Relaxed structures: F-43m ZnTe(110) on I-42d CuAlTe2(110)

2 cells of ZnTe(110) on 1 of CuAlTe2(110), with [1-12] along [1-11]; the film is strained by −1.1% and −1.7% in the plane and +1.2% along its normal. The learned potential PET-MAD placed the film on the substrate, for up to three pairs of terminations. DFT then relaxed up to 6 Å on each side of the interface, with the rest of the substrate held and the rest of the film rigid, and the same atoms of each slab alone.

The strained slab of F-43m ZnTe(110) alone (18 Te and 18 Zn atoms), relaxed in r2SCAN+rVV10:
36
Lattice="7.3394 0 0 -2.4061 6.9338 0 0 0 32" pbc="T T F"
Te 3.528 2.715 7.091
Te -1.344 6.182 7.092
Zn 3.286 0.275 7.841
Zn 5.753 3.742 7.841
Zn 2.49 3.447 9.388
Zn -2.383 6.915 9.388
Te 0.006 2.604 9.515
Te 2.472 6.071 9.515
Te 3.653 2.616 11.629
Te -1.22 6.084 11.629
Zn 6.129 3.466 11.679
Zn 1.256 6.933 11.679
Te 0 2.603 13.823
Zn 2.471 3.457 13.824
Te 2.467 6.07 13.823
Zn -2.402 6.924 13.824
Te 3.67 2.603 16
Zn -1.199 3.457 16
Te -1.203 6.07 16
Zn 1.268 6.924 16
Te 0 2.603 18.177
Zn 2.471 3.457 18.177
Te 2.467 6.07 18.177
Zn -2.402 6.924 18.177
Zn 6.133 3.464 20.322
Zn 1.26 6.931 20.322
Te 3.656 2.615 20.369
Te -1.217 6.082 20.369
Te 0.01 2.6 22.486
Te 2.477 6.067 22.486
Zn 2.494 3.444 22.613
Zn -2.378 6.911 22.613
Zn 3.293 0.269 24.161
Zn 5.76 3.736 24.161
Te 3.533 2.711 24.909
Te -1.34 6.178 24.909
